Relaxed structures from a DFT study of the aqueous cleavage of the Sc-O bond of Sc(OH)F(H2O)-OSc(OH)2(H2O) (a cluster model of Sc2O3) by HF with H3O⁺; 3 further explicit waters, its parts already together

They can include metastable forms and fragments. Learned potentials proposed many of the starting structures.

The reactants' complex (2 F, 17 H, 10 O and 2 Sc atoms, charge +1, singlet), relaxed in B3LYP-D4 in a continuum of water:
31
pbc="F F F"
O 0.476 -1.4 0.891
Sc 0.869 -0.906 -1.228
O 1.597 -3.014 -1.164
O -1.204 -1.556 -1.481
O 0.183 1.062 -1.072
Sc 0.171 2.291 0.568
O -2.028 2.313 0.199
O 1.334 -0.909 -3.106
F 0.235 4.181 0.294
F -1.504 -0.627 2.292
O -2.842 -0.238 0.154
O 2.748 -0.209 -0.395
O 2.088 1.849 0.956
O -0.447 1.631 2.524
H 1.232 -1.469 1.492
H 1.286 -3.629 -0.481
H -1.555 -1.576 -2.385
H -0.48 1.285 -1.744
H -2.45 1.411 0.148
H 1.683 -1.568 -3.719
H -0.313 -1.117 1.449
H -2.425 -0.448 1.042
H 2.534 1.976 1.805
H -3.776 -0.49 0.214
H 1.685 -3.529 -1.982
H 2.584 0.63 0.181
H 3.456 0.009 -1.021
H -0.908 0.72 2.503
H -1.889 -1.091 -0.917
H 0.249 1.569 3.198
H -2.588 2.846 0.784

The products' complex (2 F, 17 H, 10 O and 2 Sc atoms, charge +1, singlet), relaxed in B3LYP-D4 in a continuum of water:
31
pbc="F F F"
O -1.528 -0.019 1.009
Sc 0.177 0.729 2.162
O 0.723 2.072 0.528
O -1.336 2.351 2.661
O 1.373 -0.672 1.38
Sc 0.189 -0.389 -2.526
O -1.512 0.021 -1.533
O 1.971 -1.294 -3.612
F 1.333 1.028 -1.744
F -0.217 0.494 -4.204
O -0.745 -2.319 -3.25
O 1.306 1.483 3.565
O 0.887 -1.694 -0.906
O -0.831 -0.543 3.693
H -2.439 0.07 1.324
H 0.963 1.689 -0.362
H -1.019 3.193 3.025
H 1.096 -1.304 0.022
H -2.187 0.6 -1.914
H 2.303 -0.76 1.633
H 2.701 -1.647 -3.078
H -1.711 -2.338 -3.348
H 0.451 -2.547 -0.767
H -0.387 -2.728 -4.055
H 0.175 2.854 0.363
H 2.386 -0.801 -4.338
H 1.095 1.991 4.359
H -0.349 -0.771 4.504
H -2.021 2.581 2.012
H -1.297 -1.349 3.418
H -1.553 0.017 -0.022

An intermediate (2 F, 17 H, 10 O and 2 Sc atoms, charge +1, singlet), relaxed in B3LYP-D4 in a continuum of water:
31
pbc="F F F"
O -0.83 2.228 0.399
Sc 0.735 1.062 -0.066
O 1.798 2.509 -1.394
O 2.626 -0.214 -0.114
O 0.045 -0.436 1.145
Sc -1.903 -1.307 1.256
O -0.818 -3.08 0.506
O -2.156 -0.834 -0.921
F -1.68 -1.652 3.152
F -3.64 -2.186 1.138
O 1.099 -2.296 -1.226
O 0.097 0.134 -1.761
O -2.641 0.741 1.466
O 1.96 2.069 1.508
H -1.149 2.947 -0.164
H 1.507 2.649 -2.308
H 3.391 0.105 -0.619
H -1.974 1.406 1.061
H -0.103 -2.874 -0.16
H 0.718 -0.962 1.6
H -2.904 -0.266 -1.158
H 0.696 -1.466 -1.606
H -2.843 1.055 2.361
H 1.321 -2.863 -1.98
H 2.093 3.373 -1.064
H -1.337 -0.428 -1.354
H 0.155 0.521 -2.646
H 2.927 1.981 1.539
H 2.388 -1.087 -0.499
H 1.761 2.982 1.772
H -1.339 -3.81 0.137
